Relaxed point defects in Ge2SeS (Pmc21)

Each is one defect in a periodic cell, named by the atoms that it adds and removes. Nearby atoms may have rearranged, and its site needn't be the most stable one. Unless it was free, the lattice is the bulk crystal's, which may come from another functional.

P in place of one S atom (Ge24PS11Se12, charge +3), loosely relaxed in r2SCAN+rVV10:
48
Lattice="-3.7029 8.9983 0 -11.1088 0 0 0 -4.4991 10.748" pbc="T T T"
Ge -7.394 5.005 0.021
Ge -3.695 5.036 0.022
Ge -7.44 0.371 0.11
Ge -11.076 0.494 0.061
Ge -3.707 0.499 0.072
Ge -9.186 1.847 2.54
Ge -13.059 5.897 2.569
Ge -5.702 5.957 2.643
Ge -1.797 1.595 2.653
Ge -5.604 1.627 2.777
Se -3.788 7.579 2.779
Se -7.701 -1.165 2.884
Ge -9.342 6.119 2.877
Se -3.766 -1.227 2.964
Se -3.712 3.258 3.017
Se -7.41 3.433 3.086
Se -11.055 3.242 3.201
P -8.734 0.242 4.354
S -1.637 0.87 4.927
S -13.016 5.558 5.007
S -5.581 5.584 5.064
Ge -10.917 -0.833 5.165
S -5.303 1.064 5.168
S -9.319 5.724 5.197
Ge -3.47 -0.614 5.412
Ge -3.726 4.004 5.489
Ge -7.456 4.157 5.638
Ge -11.155 4.173 5.697
Ge -7.013 -0.12 6.175
Ge -13.02 2.904 7.99
Ge -9.421 3.002 8.036
Ge -5.532 3.037 8.045
Ge -5.623 -1.652 8.097
Ge -9.313 -1.556 8.066
Ge -1.874 -1.51 8.06
Se -11.156 1.209 8.238
Se -11.141 -3.23 8.348
Se -3.722 -3.247 8.317
Se -3.772 1.225 8.306
Se -7.467 1.352 8.254
Se -7.474 -3.293 8.373
S -9.269 -0.987 10.395
S -5.589 -1.028 10.36
S -1.859 -1.004 10.392
S -12.98 3.382 10.359
S -9.277 3.393 10.398
S -5.569 3.477 10.407
Ge -11.127 0.589 10.73

P in place of one S atom (Ge24PS11Se12, atomic moments summing to 0.7 μB), loosely relaxed in r2SCAN+rVV10:
48
Lattice="-3.7029 8.9983 0 -11.1088 0 0 0 -4.4991 10.748" pbc="T T T"
Ge -7.356 0.534 0.039
Ge -11.038 4.983 0.042
Ge -7.334 4.992 0.039
Ge -11.025 0.543 0.056
Ge -3.641 0.525 0.054
Ge -3.634 4.991 0.053
Ge -5.589 1.543 2.646
Ge -1.903 1.549 2.663
Ge -9.318 1.605 2.703
Ge -9.304 6.1 2.734
Ge -5.561 6.104 2.74
Se -7.448 3.274 2.841
Ge -13.007 6.123 2.764
Se -11.169 3.282 2.857
Se -3.749 3.273 2.886
Se -11.14 -1.192 3.143
Se -7.441 -1.215 3.123
Se -3.74 -1.227 3.062
S -5.545 1.096 5.024
S -1.89 1.101 5.039
P -9.258 1.151 5.028
S -9.279 5.387 5.044
S -5.6 5.41 5.025
S -12.982 5.433 5.057
Ge -11.115 3.826 5.341
Ge -7.479 3.795 5.317
Ge -3.74 3.88 5.37
Ge -3.717 -0.448 5.498
Ge -11.089 -0.376 5.582
Ge -7.449 -0.384 5.563
Ge -9.244 -1.595 7.972
Ge -5.532 -1.594 8.008
Ge -1.843 -1.599 8.002
Ge -12.959 2.959 8.083
Ge -9.249 2.972 8.096
Ge -5.53 2.978 8.091
Se -11.083 -3.29 8.325
Se -7.386 -3.29 8.313
Se -3.68 -3.313 8.331
Se -7.378 1.267 8.349
Se -3.685 1.252 8.347
Se -11.091 1.254 8.351
S -9.206 -1.036 10.326
S -1.806 -1.051 10.356
S -5.508 -1.047 10.366
S -12.917 3.467 10.437
S -5.488 3.477 10.448
S -9.224 3.469 10.453

P in place of one S atom (Ge24PS11Se12, charge +2, atomic moments summing to 0.7 μB), relaxed in r2SCAN+rVV10:
48
Lattice="-3.7029 8.9983 0 -11.1088 0 0 0 -4.4991 10.748" pbc="T T T"
Ge -7.36 0.516 0.046
Ge -7.351 4.934 0.044
Ge -11.061 5.004 0.013
Ge -3.649 4.965 0.039
Ge -11.044 0.528 0.054
Ge -3.658 0.524 0.056
Ge -9.3 1.793 2.454
Ge -1.852 1.615 2.629
Ge -13.04 6.056 2.63
Ge -5.625 1.582 2.737
Ge -5.733 5.964 2.704
Se -3.757 3.275 2.932
Se -11.141 3.366 2.949
Se -7.458 3.386 2.938
Se -3.85 7.629 2.875
Ge -9.438 6.262 2.974
Se -3.786 -1.201 3.087
Se -7.767 -0.998 3.157
P -8.938 0.498 4.519
S -1.695 1.008 4.967
S -13.021 5.511 5.009
S -5.622 5.469 5.075
S -5.396 1.154 5.172
S -9.331 5.57 5.196
Ge -11.023 -0.708 5.26
Ge -3.738 3.923 5.414
Ge -3.552 -0.455 5.52
Ge -11.201 3.968 5.462
Ge -7.479 3.959 5.457
Ge -7.141 -0.12 6.148
Ge -5.538 -1.69 8.011
Ge -9.238 -1.639 7.996
Ge -1.823 -1.608 8.003
Ge -12.961 2.937 8.098
Ge -9.345 2.99 8.097
Ge -5.49 3.024 8.091
Se -7.39 -3.358 8.286
Se -11.074 -3.315 8.302
Se -3.663 -3.334 8.303
Se -11.107 1.217 8.298
Se -7.395 1.325 8.326
Se -3.701 1.245 8.353
S -9.204 -1.071 10.321
S -5.533 -1.074 10.317
S -1.809 -1.059 10.345
S -9.234 3.445 10.437
S -12.911 3.454 10.448
S -5.519 3.472 10.444
